Relaxed structures from a DFT study of an ordered monolayer of the thiol C2H6S (R-SH → RS* + H*, R = ethyl, H* on a surface anion) on bare anatase TiO2(101)

They can include metastable forms, forms that only their symmetry keeps from distorting, and reference structures, such as a clean host or a free molecule. Many lattices were held, and may come from another functional. Learned potentials proposed many of the starting structures, and made any amorphous part.

A slab (4 C, 12 H, 32 O, 2 S and 16 Ti atoms), relaxed in rev-vdW-DF2 with the first 12 atoms held:
66
Lattice="1.8875 5.1237 0 -7.5501 0 0 0 0 36" pbc="T T F"
O -3.777 1.525 1
O -0.002 1.525 1
O -5.664 3.627 1.66
O -1.889 3.627 1.66
Ti -3.776 3.12 1.879
Ti -0.001 3.12 1.879
Ti -3.777 0.345 2.408
Ti -0.002 0.345 2.408
O -3.777 5.083 2.402
O -0.002 5.083 2.402
O -3.776 2.171 3.378
O -0.001 2.171 3.378
O -5.66 5.035 4.476
O -1.888 5.033 4.482
Ti -3.773 1.649 5.322
Ti 0.003 1.653 5.333
O -5.659 2.068 5.395
O -1.887 2.069 5.395
O -3.772 3.566 5.985
O 0.002 3.565 5.979
Ti -5.66 3.94 6.059
Ti -1.886 3.928 6.076
O -3.763 0.628 6.889
O -0.001 0.629 6.889
O -5.668 3.544 8.025
O -1.879 3.544 8.051
Ti -3.77 0.218 8.81
Ti 0.007 0.214 8.847
O -5.654 0.607 8.923
O -1.882 0.616 8.945
O -3.768 2.105 9.516
O 0.002 2.091 9.549
Ti -5.655 2.486 9.615
Ti -1.885 2.461 9.678
O -5.655 4.286 10.414
O -1.861 4.313 10.431
O -5.639 2.074 11.548
O -1.925 2.122 11.628
Ti -1.903 3.946 12.317
Ti -5.626 3.891 12.408
O -3.755 4.282 12.476
O 0.015 4.332 12.487
O 0.029 0.66 13.116
O -3.778 0.654 13.169
Ti -5.64 1.134 13.161
Ti -1.854 0.991 13.256
O -5.648 2.813 13.922
O -1.803 2.85 14.017
H -1.358 3.323 14.766
S -1.848 0.015 15.526
H -5.207 4.849 15.597
S -5.786 0.152 15.693
H -3.362 1.799 16.116
H 0.54 2.185 16.069
C -2.532 1.3 16.639
C -6.239 1.654 16.645
H -5.347 2.296 16.641
H -1.754 2.065 16.803
H -1.878 5.068 17.809
H -0.009 0.637 18.037
C -2.982 0.702 17.966
C -6.701 1.325 18.056
H -2.144 0.216 18.49
H -5.901 0.855 18.647
H -3.383 1.49 18.627
H 0.536 2.249 18.572

A slab (4 C, 12 H, 32 O, 2 S and 16 Ti atoms), relaxed in rev-vdW-DF2 with the first 12 atoms held:
66
Lattice="1.8875 5.1237 0 -7.5501 0 0 0 0 36" pbc="T T F"
O -3.777 1.525 1
O -0.002 1.525 1
O -5.664 3.627 1.66
O -1.889 3.627 1.66
Ti -3.776 3.12 1.879
Ti -0.001 3.12 1.879
Ti -3.777 0.345 2.408
Ti -0.002 0.345 2.408
O -3.777 5.083 2.402
O -0.002 5.083 2.402
O -3.776 2.171 3.378
O -0.001 2.171 3.378
O -5.662 5.032 4.477
O -1.885 5.035 4.469
Ti -3.774 1.662 5.339
Ti 0.004 1.65 5.34
O -5.662 2.066 5.394
O -1.885 2.066 5.392
O -3.773 3.564 5.975
O 0.002 3.565 5.979
Ti -1.883 3.949 6.028
Ti -5.663 3.946 6.053
O -3.778 0.617 6.886
O 0.005 0.613 6.892
O -5.657 3.515 8.035
O -1.887 3.525 8.007
Ti -3.778 0.195 8.858
Ti 0.005 0.168 8.867
O -5.661 0.569 8.941
O -1.884 0.576 8.914
O -3.774 2.066 9.517
O 0.005 2.069 9.514
Ti -1.877 2.469 9.543
Ti -5.664 2.463 9.623
O -5.666 4.238 10.44
O -1.882 4.234 10.421
O -1.878 1.99 11.499
O -5.661 1.988 11.58
Ti -1.89 3.837 12.436
Ti -5.657 3.801 12.48
O -3.775 4.227 12.477
O 0.002 4.197 12.479
Ti -1.881 1.046 13.008
O -3.751 0.536 13.238
Ti -5.672 1.027 13.17
O -0.019 0.546 13.268
O -1.913 2.659 13.905
O -5.642 2.699 13.968
H -3.073 4.044 15.481
S -5.622 0.087 15.709
H -0.777 2.718 15.7
H -4.268 2.018 15.972
H -3.29 0.535 16.05
C -4.206 1.016 16.42
H 0.601 4.834 16.47
H -5.911 3.403 16.585
S -0.664 2.833 17.049
C 0.806 3.931 17.068
C -4.252 1.061 17.94
H -5.194 1.508 18.291
H -3.416 1.675 18.317
H -4.164 0.05 18.364
C 1.143 4.315 18.501
H -5.509 4.951 18.508
H 0.323 4.882 18.967
H -6.209 3.426 19.121

A slab (4 C, 12 H, 32 O, 2 S and 16 Ti atoms), relaxed in rev-vdW-DF2 with the first 12 atoms held:
66
Lattice="1.8875 5.1237 0 -7.5501 0 0 0 0 36" pbc="T T F"
O -3.777 1.525 1
O -0.002 1.525 1
O -5.664 3.627 1.66
O -1.889 3.627 1.66
Ti -3.776 3.12 1.879
Ti -0.001 3.12 1.879
Ti -3.777 0.345 2.408
Ti -0.002 0.345 2.408
O -3.777 5.083 2.402
O -0.002 5.083 2.402
O -3.776 2.171 3.378
O -0.001 2.171 3.378
O -5.661 5.034 4.475
O -1.884 5.032 4.482
Ti -3.774 1.647 5.319
Ti 0.004 1.651 5.333
O -5.659 2.067 5.393
O -1.887 2.066 5.398
O -3.772 3.566 5.98
O 0.003 3.563 5.984
Ti -5.659 3.938 6.057
Ti -1.887 3.924 6.079
O -3.773 0.629 6.889
O -0.001 0.626 6.887
O -5.65 3.542 8.025
O -1.885 3.545 8.051
Ti -3.774 0.218 8.804
Ti 0.004 0.211 8.845
O -5.657 0.603 8.934
O -1.888 0.621 8.933
O -3.769 2.102 9.542
O 0.003 2.092 9.526
Ti -5.659 2.487 9.617
Ti -1.882 2.453 9.683
O -5.706 4.289 10.415
O -1.861 4.313 10.426
O -5.663 2.084 11.551
O -1.857 2.116 11.63
Ti -1.937 3.962 12.302
Ti -5.655 3.895 12.412
O -3.79 4.311 12.408
O -0.015 4.304 12.562
O 0.005 0.667 13.125
O -3.8 0.631 13.193
Ti -5.673 1.136 13.161
Ti -1.888 0.992 13.269
O -5.627 2.81 13.93
O -2.03 2.877 13.97
H -2.589 3.128 14.735
H 0.181 3.431 15.637
S -3.939 5.121 15.573
H -7.21 0.253 15.722
S -1.718 0.733 15.716
H -1.376 4.072 16.2
C -0.285 4.18 16.296
H -4.127 1.33 16.534
H -5.667 2.21 16.482
C -5.206 1.25 16.75
C 0.12 3.993 17.754
H 1.213 4.062 17.881
H -0.208 3.002 18.11
C -5.464 0.857 18.197
H -6.542 0.792 18.409
H -0.343 4.761 18.394
H -3.12 5.006 18.432
H -5.03 1.611 18.874

A slab (4 C, 12 H, 48 O, 2 S and 24 Ti atoms), relaxed in rev-vdW-DF2 with the first 18 atoms held:
90
Lattice="-9.4376 5.1237 0 -1.8875 -5.1237 0 0 0 36" pbc="T T F"
O -1.889 -3.598 1
O -7.552 1.525 1
O -3.777 1.525 1
O -7.552 -1.496 1.66
O -3.777 -1.496 1.66
O -9.44 3.627 1.66
Ti -5.664 -2.004 1.879
Ti -1.889 -2.004 1.879
Ti -7.551 3.12 1.879
Ti -1.89 -4.779 2.408
O -9.439 -0.04 2.402
O -5.664 -0.04 2.402
O -1.889 -0.04 2.402
Ti -7.552 0.345 2.408
Ti -3.777 0.345 2.408
O -5.664 -2.953 3.378
O -1.889 -2.953 3.378
O -7.552 2.171 3.378
O -7.55 -0.089 4.466
O -3.774 -0.093 4.475
O -9.44 5.031 4.476
Ti -1.889 -3.475 5.338
Ti -3.773 1.647 5.338
Ti -7.553 1.662 5.336
O -3.776 -3.061 5.397
O -9.44 2.065 5.394
O -5.662 2.066 5.39
O -5.662 -1.561 5.976
O -1.888 -1.562 5.98
Ti -7.547 -1.178 6.025
O -7.552 3.564 5.973
Ti -3.776 -1.183 6.055
Ti -9.442 3.942 6.053
O -1.888 -4.51 6.893
O -7.554 0.618 6.883
O -3.774 0.612 6.891
O -7.553 -1.597 8
O -3.768 -1.606 8.031
O -9.441 3.52 8.031
Ti -7.555 0.204 8.849
Ti -1.89 -4.94 8.864
Ti -3.767 0.176 8.863
O -9.441 0.579 8.933
O -5.661 0.58 8.914
O -1.886 0.577 8.934
O -1.889 -3.056 9.535
O -5.659 -3.048 9.503
O -7.551 2.072 9.513
Ti -5.655 2.473 9.538
Ti -3.776 -2.657 9.617
Ti -9.443 2.469 9.61
O -7.55 -0.882 10.409
O -3.769 -0.88 10.436
O -9.448 4.245 10.437
O -5.643 2.008 11.496
O -3.793 -3.131 11.574
O -9.439 2.01 11.565
Ti -7.554 -1.264 12.418
Ti -3.779 -1.301 12.473
O -9.436 -0.869 12.452
O -5.668 -0.897 12.459
O -1.89 -0.893 12.516
Ti -9.435 3.846 12.46
Ti -5.657 1.074 13.011
Ti -9.444 1.061 13.138
Ti -3.795 -4.076 13.158
O -7.528 0.557 13.229
O -1.888 -4.545 13.252
O -3.805 0.557 13.275
O -5.708 2.691 13.903
O -3.796 -2.401 13.95
O -9.381 2.722 13.95
H -8.72 -1.156 15.222
H -1.442 -1.871 15.492
H -6.367 -0.693 15.594
H -7.53 1.591 15.602
S -9.306 -0.028 15.714
S -1.974 0.447 15.87
H -2.528 -4.489 16.029
H -3.046 -1.617 16.214
C -1.984 -1.337 16.284
C -7.78 0.803 16.326
C -6.617 -0.16 16.527
H -5.727 0.399 16.859
H -6.849 -0.922 17.287
H -8.069 1.285 17.272
C -1.405 -1.619 17.663
H -9.773 3.766 17.702
H -1.502 -2.693 17.895
H -1.927 -1.053 18.449

A slab (4 C, 12 H, 48 O, 2 S and 24 Ti atoms), relaxed in rev-vdW-DF2 with the first 18 atoms held:
90
Lattice="-9.4376 5.1237 0 -1.8875 -5.1237 0 0 0 36" pbc="T T F"
O -1.889 -3.598 1
O -7.552 1.525 1
O -3.777 1.525 1
O -7.552 -1.496 1.66
O -3.777 -1.496 1.66
O -9.44 3.627 1.66
Ti -5.664 -2.004 1.879
Ti -1.889 -2.004 1.879
Ti -7.551 3.12 1.879
Ti -1.89 -4.779 2.408
O -9.439 -0.04 2.402
O -5.664 -0.04 2.402
O -1.889 -0.04 2.402
Ti -7.552 0.345 2.408
Ti -3.777 0.345 2.408
O -5.664 -2.953 3.378
O -1.889 -2.953 3.378
O -7.552 2.171 3.378
O -7.55 -0.088 4.467
O -3.776 -0.094 4.482
O -9.439 5.032 4.48
Ti -1.887 -3.473 5.338
Ti -3.776 1.641 5.319
Ti -7.552 1.664 5.336
O -3.776 -3.06 5.396
O -9.44 2.066 5.396
O -5.659 2.067 5.391
O -5.661 -1.558 5.979
O -1.888 -1.563 5.981
Ti -7.544 -1.175 6.03
O -7.552 3.564 5.978
Ti -3.778 -1.202 6.082
Ti -9.442 3.943 6.058
O -1.894 -4.505 6.897
O -7.552 0.624 6.881
O -3.76 0.622 6.89
O -7.552 -1.582 8.004
O -9.45 3.528 8.038
O -3.762 -1.595 8.051
Ti -3.769 0.189 8.806
Ti -1.88 -4.925 8.866
Ti -7.551 0.219 8.853
O -9.438 0.599 8.925
O -5.655 0.6 8.903
O -1.884 0.591 8.968
O -5.657 -3.03 9.509
O -7.548 2.085 9.517
Ti -5.647 2.49 9.544
O -1.887 -3.048 9.566
Ti -9.437 2.486 9.62
Ti -3.781 -2.688 9.708
O -7.545 -0.856 10.41
O -3.778 -0.83 10.43
O -9.413 4.257 10.435
O -5.655 2.041 11.495
O -3.805 -3.027 11.644
O -9.433 2.028 11.592
Ti -3.774 -1.209 12.317
Ti -7.557 -1.24 12.431
O -1.868 -0.756 12.419
O -5.658 -0.876 12.476
O -9.438 -0.836 12.479
Ti -9.429 3.886 12.469
Ti -5.655 1.109 13.014
O -7.527 0.598 13.21
O -3.802 0.616 13.228
Ti -9.424 1.103 13.174
O -1.864 -4.544 13.383
Ti -1.882 0.973 13.368
O -5.695 2.719 13.894
O -3.612 -2.268 13.995
O -9.479 2.783 13.951
H -3.178 -1.782 14.756
H -6.752 -0.441 15.394
S -2.332 0.121 15.573
H -9.523 4.417 15.772
H -8.254 1.877 15.859
S -8.821 0.66 16.016
C -7.278 -0.279 16.347
H -6.365 2.911 16.34
C -0.761 -0.174 16.457
H -2.201 -4.318 16.685
C -7.607 -1.613 17
H -6.653 0.347 17.001
H -6.678 -2.185 17.155
H -1.403 -1.97 17.506
C -0.986 -0.976 17.733
H -8.107 -1.476 17.971
H -9.466 4.004 18.261
H -1.68 -0.461 18.414

A slab (4 C, 12 H, 48 O, 2 S and 24 Ti atoms), relaxed in rev-vdW-DF2 with the first 18 atoms held:
90
Lattice="-5.6626 -5.1237 0 5.6626 -5.1237 0 0 0 36" pbc="T T F"
O -0.002 -8.722 1
O -1.889 -3.598 1
O 1.886 -3.598 1
O -1.889 -6.62 1.66
O 1.886 -6.62 1.66
O -0.002 -1.496 1.66
Ti -0.001 -7.128 1.879
Ti -1.889 -2.004 1.879
Ti 1.886 -2.004 1.879
Ti -0.002 -9.903 2.408
O -3.777 -5.164 2.402
O -0.002 -5.164 2.402
O 3.773 -5.164 2.402
Ti -1.89 -4.779 2.408
Ti 1.885 -4.779 2.408
O -0.001 -8.077 3.378
O -1.889 -2.953 3.378
O 1.886 -2.953 3.378
O -1.889 -5.206 4.473
O 1.888 -5.213 4.486
O -0.004 -0.089 4.486
Ti -0.005 -8.602 5.318
Ti -1.89 -3.451 5.336
Ti 1.888 -3.472 5.322
O -1.89 -8.175 5.395
O 1.882 -8.172 5.395
O 0.001 -3.047 5.396
O -3.775 -6.677 5.983
O -0.004 -6.676 5.98
O 3.772 -6.679 5.99
Ti -1.888 -6.291 6.039
Ti 1.876 -6.315 6.082
Ti 0.004 -1.194 6.094
O 0.007 -9.61 6.892
O -1.889 -4.483 6.886
O 1.873 -4.49 6.891
O -1.886 -6.678 8.014
O 1.888 -6.698 8.061
O -0.009 -1.569 8.058
Ti -0.007 -10.027 8.81
Ti 1.886 -4.903 8.812
Ti -1.891 -4.869 8.854
O -3.783 -4.49 8.943
O 3.772 -4.495 8.915
O 0 -4.498 8.956
O -0.004 -8.133 9.544
O 1.883 -3.01 9.523
Ti -1.891 -7.725 9.56
O -1.889 -3.017 9.562
Ti 1.873 -7.78 9.702
Ti 0.011 -2.661 9.723
O -1.904 -5.938 10.412
O 1.88 -5.926 10.435
O 0.005 -0.796 10.431
O -1.912 -8.132 11.506
O 0 -2.987 11.648
O 1.901 -8.124 11.658
Ti 1.88 -6.321 12.319
Ti -0.047 -1.16 12.32
Ti -1.881 -6.278 12.434
O -0.004 -5.868 12.45
O 3.757 -5.958 12.458
O -3.779 -5.851 12.49
Ti 3.759 -3.94 13.027
O -0.063 -9.573 13.161
O 1.92 -4.479 13.192
O -1.869 -4.464 13.339
Ti -3.805 -4.123 13.376
Ti 0.03 -4.094 13.391
O -1.899 -7.437 13.882
O 1.767 -7.38 14.046
O 0.043 -2.202 14.013
H 1.336 -6.872 14.79
H 0.523 -1.754 14.77
H -1.128 -8.741 15.632
S -3.969 -5.118 15.566
S 0.627 -4.864 15.585
H -1.681 -2.931 16.122
H 4.491 -5.234 16.417
C -0.825 -9.317 16.516
H -1.546 -5.405 16.505
C 0.683 -9.242 16.726
H 1.039 -8.199 16.677
C -0.718 -4.755 16.819
C -1.203 -3.325 17.033
H -0.368 -2.658 17.303
H -1.35 -8.868 17.376
H -0.287 -5.164 17.748
H -4.708 -4.504 17.722
H -1.947 -3.294 17.847

A slab (2 C, 6 H, 32 O, 1 S and 16 Ti atoms), relaxed in rev-vdW-DF2 with the first 12 atoms held:
57
Lattice="1.8875 5.1237 0 -7.5501 0 0 0 0 36" pbc="T T F"
O -3.777 1.525 1
O -0.002 1.525 1
O -5.664 3.627 1.66
O -1.889 3.627 1.66
Ti -3.776 3.12 1.879
Ti -0.001 3.12 1.879
Ti -3.777 0.345 2.408
Ti -0.002 0.345 2.408
O -3.777 5.083 2.402
O -0.002 5.083 2.402
O -3.776 2.171 3.378
O -0.001 2.171 3.378
O -5.661 5.032 4.477
O -1.886 5.035 4.47
Ti -3.774 1.661 5.338
Ti 0.003 1.651 5.338
O -5.662 2.066 5.394
O -1.885 2.067 5.392
O -3.773 3.564 5.976
O 0.003 3.565 5.98
Ti -1.884 3.95 6.032
Ti -5.662 3.944 6.055
O -3.776 0.616 6.887
O 0.005 0.614 6.893
O -5.657 3.517 8.035
O -1.885 3.525 8.012
Ti -3.774 0.197 8.861
Ti 0.005 0.175 8.863
O -5.659 0.573 8.94
O -1.883 0.58 8.917
O -3.772 2.069 9.523
O 0.006 2.07 9.517
Ti -5.664 2.465 9.622
Ti -1.879 2.475 9.554
O -5.666 4.24 10.439
O -1.876 4.238 10.424
O -1.876 1.997 11.513
O -5.659 1.992 11.58
Ti -5.651 3.821 12.467
Ti -1.885 3.846 12.45
O -3.77 4.244 12.466
O 0.007 4.217 12.477
Ti -1.88 1.062 13.029
Ti -5.664 1.049 13.176
O -3.751 0.541 13.271
O -0.012 0.558 13.287
O -1.913 2.676 13.915
O -5.638 2.718 13.963
H -3.489 3.846 15.334
H 1.602 4.581 15.638
S -5.498 0.022 15.713
H -0.136 1.995 15.823
C -5.313 5.069 16.39
C -0.121 1.357 16.719
H -1.144 1.321 17.127
H -5.281 4.434 17.288
H 0.528 1.83 17.472

A slab (2 C, 6 H, 32 O, 1 S and 16 Ti atoms), relaxed in rev-vdW-DF2 with the first 12 atoms held:
57
Lattice="1.8875 5.1237 0 -7.5501 0 0 0 0 36" pbc="T T F"
O -3.777 1.525 1
O -0.002 1.525 1
O -5.664 3.627 1.66
O -1.889 3.627 1.66
Ti -3.776 3.12 1.879
Ti -0.001 3.12 1.879
Ti -3.777 0.345 2.408
Ti -0.002 0.345 2.408
O -3.777 5.083 2.402
O -0.002 5.083 2.402
O -3.776 2.171 3.378
O -0.001 2.171 3.378
O -5.662 5.031 4.475
O -1.885 5.035 4.468
Ti 0.004 1.649 5.338
Ti -3.774 1.661 5.337
O -5.662 2.064 5.394
O -1.885 2.065 5.391
O -3.773 3.564 5.972
O 0.003 3.564 5.979
Ti -1.883 3.947 6.029
Ti -5.663 3.944 6.052
O -3.777 0.615 6.886
O 0.004 0.61 6.891
O -5.653 3.513 8.032
O -1.889 3.521 8.006
Ti -3.777 0.193 8.855
Ti 0.006 0.167 8.865
O -5.66 0.566 8.94
O -1.884 0.573 8.913
O -3.773 2.062 9.525
O 0.005 2.067 9.505
Ti -1.879 2.466 9.545
Ti -5.665 2.463 9.62
O -5.67 4.235 10.439
O -1.878 4.23 10.419
O -1.863 1.987 11.503
O -5.677 1.985 11.577
Ti -1.891 3.838 12.429
Ti -5.658 3.801 12.481
O -3.776 4.227 12.464
O 0.002 4.197 12.489
Ti -1.879 1.052 13.018
O -3.756 0.539 13.222
Ti -5.677 1.03 13.162
O -0.018 0.544 13.276
O -1.934 2.665 13.908
O -5.62 2.693 13.965
H -3.09 3.962 15.266
H -0.73 4.452 15.548
H -3.79 1.608 15.607
S -3.675 5.108 15.711
C -4.029 0.806 16.32
C -0.974 4.969 16.491
H -1.967 0.397 16.825
H -1.196 4.193 17.24
H -4.305 1.273 17.277

A slab (2 C, 6 H, 32 O, 1 S and 16 Ti atoms), relaxed in rev-vdW-DF2 with the first 12 atoms held:
57
Lattice="1.8875 5.1237 0 -7.5501 0 0 0 0 36" pbc="T T F"
O -3.777 1.525 1
O -0.002 1.525 1
O -5.664 3.627 1.66
O -1.889 3.627 1.66
Ti -3.776 3.12 1.879
Ti -0.001 3.12 1.879
Ti -3.777 0.345 2.408
Ti -0.002 0.345 2.408
O -3.777 5.083 2.402
O -0.002 5.083 2.402
O -3.776 2.171 3.378
O -0.001 2.171 3.378
O -5.664 5.033 4.485
O -1.884 5.036 4.474
Ti 0.003 1.644 5.32
Ti -3.772 1.662 5.339
O -5.663 2.071 5.394
O -1.882 2.067 5.397
O -3.772 3.564 5.978
O 0.002 3.569 5.985
Ti -1.882 3.949 6.04
Ti -5.664 3.926 6.086
O -3.784 0.626 6.889
O 0.021 0.628 6.892
O -1.894 3.544 8.017
O -5.655 3.538 8.053
Ti 0.005 0.198 8.807
Ti -3.768 0.221 8.861
O -1.879 0.609 8.906
O -5.659 0.601 8.966
O -3.773 2.087 9.543
O 0.006 2.098 9.526
Ti -1.874 2.498 9.567
Ti -5.669 2.444 9.713
O -5.661 4.307 10.432
O -1.857 4.269 10.419
O -1.891 2.039 11.527
O -5.68 2.114 11.647
Ti -5.648 3.916 12.315
O -3.758 4.369 12.417
Ti -1.869 3.9 12.45
O 0.013 4.275 12.459
Ti -1.881 1.12 13.06
O -3.737 0.58 13.332
O -0.019 0.62 13.29
Ti -5.665 0.965 13.4
O -1.909 2.75 13.909
O -5.505 2.86 14.001
H -5.062 3.295 14.777
S -5.886 0.108 15.601
H -1.72 4.443 15.68
H -3.384 1.848 15.876
C -2.348 5.023 16.373
C -3.587 1.223 16.76
H -2.625 1.038 17.267
H -2.524 4.399 17.264
H -4.231 1.798 17.444
